Relaxed surfaces of GaAl3As4 (P3m1)

Miller indices refer to the conventional cell with roughly a = 4.0 Å, c = 13.2 Å. A slab's termination, or an adsorbate's site, needn't be the most stable one. Unless it was free, the lattice is the bulk crystal's, which may come from another functional.

A (10-10) slab (9 Al, 12 As and 3 Ga atoms), relaxed in r2SCAN with the first 8 atoms held:
24
Lattice="4.0043 0 0 0 13.1712 0 0 0 22.0315" pbc="T T F"
Ga 0 0.007 10.438
As 0 2.469 10.438
Al 0 6.583 10.438
As 0 9.049 10.438
Al 2.002 3.288 11.594
As 2.002 5.755 11.594
Al 2.002 9.874 11.594
As 2.002 12.341 11.594
As 2.002 2.6 6.774
As 2.002 9.195 6.765
Ga 2.002 0.372 7.487
Al 2.002 6.972 7.499
Al 0 3.203 8.062
As 0 5.732 8.089
Al 0 9.788 8.055
As 0 12.312 8.101
As 2.002 2.442 13.938
As 2.002 9.023 13.942
Al 2.002 6.491 13.975
Ga 2.002 13.079 13.965
Al 0 3.675 14.53
Al 0 10.258 14.528
As 0 5.901 15.266
As 0 12.491 15.273

A (11-20) slab (18 Al, 24 As and 6 Ga atoms), relaxed in r2SCAN:
48
Lattice="6.9356 0 0 0 13.1712 0 0 0 23.9507" pbc="T T F"
As 2.207 2.467 6.773
As 4.734 5.764 6.774
As 2.2 9.055 6.77
As 4.732 12.352 6.786
Ga 2.671 0.215 7.44
Al 4.254 3.51 7.445
Al 2.687 6.806 7.445
Al 4.245 10.093 7.451
Al 1.196 3.22 8.879
Al 5.744 6.513 8.882
Al 1.191 9.806 8.879
Ga 5.74 13.109 8.896
As 5.798 2.42 8.973
As 1.143 5.706 8.968
As 5.794 8.996 8.971
As 1.136 12.29 8.974
As 2.312 2.421 10.942
As 4.627 5.708 10.944
As 2.31 9.001 10.94
Al 4.637 3.233 11.001
Al 2.301 6.527 11
Al 4.636 9.815 11.003
As 4.627 12.291 10.952
Ga 2.305 13.121 10.998
Al 1.169 3.233 12.949
Al 1.168 9.815 12.948
As 5.78 2.421 13.009
As 1.159 5.708 13.007
Al 5.769 6.527 12.951
As 5.777 9.001 13.01
As 1.159 12.291 12.998
Ga 5.773 13.121 12.952
As 2.33 2.42 14.978
As 4.611 5.706 14.982
As 2.326 8.996 14.98
As 4.604 12.29 14.976
Al 4.664 3.22 15.071
Al 2.276 6.513 15.069
Al 4.659 9.806 15.072
Ga 2.272 13.109 15.054
Ga 6.139 0.215 16.51
Al 0.787 3.51 16.506
Al 6.155 6.806 16.506
Al 0.778 10.093 16.499
As 5.674 2.467 17.178
As 1.266 5.764 17.176
As 5.668 9.055 17.18
As 1.264 12.352 17.165

A (11-21) slab (18 Al, 24 As and 6 Ga atoms), relaxed in r2SCAN with the first 18 atoms held:
48
Lattice="6.9356 0 0 3.4678 13.3225 0 0 0 25.6906" pbc="T T F"
As 8.092 11.9 10.803
Ga 5.78 12.727 10.929
As 2.312 1.839 11.299
Al 4.624 2.649 11.422
As 4.624 5.088 11.793
Al 2.312 5.907 11.917
As 2.312 8.345 12.288
Al 4.624 9.16 12.412
As 4.624 11.599 12.782
Ga 9.247 12.427 12.908
As 5.78 1.538 13.278
Al 1.156 2.348 13.401
As 8.092 4.787 13.772
Al 5.78 5.606 13.897
As 5.78 8.044 14.267
Al 8.092 8.859 14.391
As 8.092 11.299 14.762
Ga 5.78 12.126 14.888
As 2.348 2.373 7.192
As 4.764 5.84 7.635
Ga 3.233 0.18 7.838
Al 4.289 3.522 7.971
As 9.128 9.048 8.145
Al 2.696 6.72 8.454
As 4.58 12.273 8.705
Al 4.297 9.876 8.901
Ga 9.066 13.109 8.892
As 5.849 2.215 9.31
Al 1.279 2.924 9.344
As 8.099 5.381 9.776
Al 5.746 6.177 9.863
As 5.818 8.63 10.297
Al 8.142 9.462 10.37
As 2.33 1.237 15.257
Al 4.669 2.028 15.462
As 4.573 4.492 15.732
Al 2.245 5.313 15.961
As 2.272 7.801 16.311
Al 4.638 8.572 16.446
Al 0.756 2.066 16.912
As 4.86 11.008 16.903
Ga 8.775 12.068 16.989
Al 6.119 5.298 17.423
As 5.6 1.092 17.533
Al 7.446 8.675 17.797
As 1.25 4.196 17.902
As 5.549 7.382 18.412
As 6.967 11.005 18.38

A (01-16) slab (36 Al, 48 As and 12 Ga atoms), relaxed in r2SCAN with the first 32 atoms held:
96
Lattice="8.0085 0 0 0 24.6253 0 0 0 23.7514" pbc="T T F"
As 0 10.892 10.68
As 4.004 10.892 10.68
As 2.002 23.205 10.68
As 6.006 23.205 10.68
Al 2.002 6.642 10.91
Al 6.006 6.642 10.91
Al 0 18.955 10.91
Al 4.004 18.955 10.91
As 0 5.227 10.984
As 4.004 5.227 10.984
As 2.002 17.537 10.988
As 6.006 17.537 10.988
Ga 2.002 0.98 11.209
Ga 6.006 0.98 11.209
Al 0 13.288 11.217
Al 4.004 13.288 11.217
As 0 1.51 12.534
As 4.004 1.51 12.534
As 2.002 13.822 12.535
As 6.006 13.822 12.535
As 2.002 8.157 12.839
As 6.006 8.157 12.839
Al 0 9.572 12.765
Al 4.004 9.572 12.765
As 0 20.467 12.843
As 4.004 20.467 12.843
Al 2.002 21.885 12.765
Al 6.006 21.885 12.765
Ga 0 3.91 13.064
Ga 4.004 3.91 13.064
Al 2.002 16.218 13.072
Al 6.006 16.218 13.072
As 0.732 4.89 6.841
As 3.272 4.891 6.84
As 2.738 17.235 6.846
As 5.27 17.234 6.846
As 4.022 23.861 7.048
As 1.986 11.541 7.079
As 6.025 11.509 7.089
As 7.991 23.841 7.052
Al 1.999 0.349 7.725
Al 6.01 0.427 7.725
Al 4.011 12.623 7.787
Al 8.003 12.705 7.784
Al 0.134 6.867 8.047
Al 3.869 6.866 8.05
Ga 2.125 19.255 7.955
Ga 5.884 19.255 7.956
As 6.006 7.866 8.722
As 0 20.206 8.735
As 2.001 8.099 8.899
As 4.005 20.42 8.907
Al 0.093 3.753 8.985
Al 3.913 3.753 8.982
Al 2.094 16.076 8.989
Al 5.915 16.078 8.99
As 6.007 2.433 9.076
As 8.007 14.744 9.088
As 2.003 2.268 9.178
As 4.007 14.584 9.179
Al 6.008 10.386 9.271
Al 2 10.519 9.304
Ga 0 22.743 9.259
Ga 4.005 22.857 9.294
As 2.002 4.456 14.35
As 6.007 4.514 14.355
As 0.001 16.79 14.354
As 4.004 16.815 14.35
Al 4.007 0.246 14.714
Al 8.003 0.239 14.674
As 4.007 11.125 14.675
As 8.004 11.119 14.679
Al 1.998 12.558 14.672
Al 6.008 12.552 14.723
As 2.015 23.448 14.669
As 5.99 23.439 14.674
Ga 2.003 6.837 15.041
Ga 6.008 6.967 15.04
Al 4.007 19.248 15.033
Al 0.001 19.169 15.091
Al 1.997 2.683 16.012
Al 6.009 2.718 15.982
Al 0.003 15.013 16.005
Al 4.001 15.03 15.984
Ga 0.765 9.372 16.195
Ga 3.241 9.376 16.191
Al 1.28 21.685 16.18
Al 6.73 21.679 16.184
As 4.029 7.159 16.453
As 7.986 7.154 16.456
As 2.048 19.48 16.453
As 5.965 19.472 16.457
As 7.997 1.58 16.745
As 2.008 13.898 16.741
As 4.014 1.598 16.761
As 6 13.914 16.761
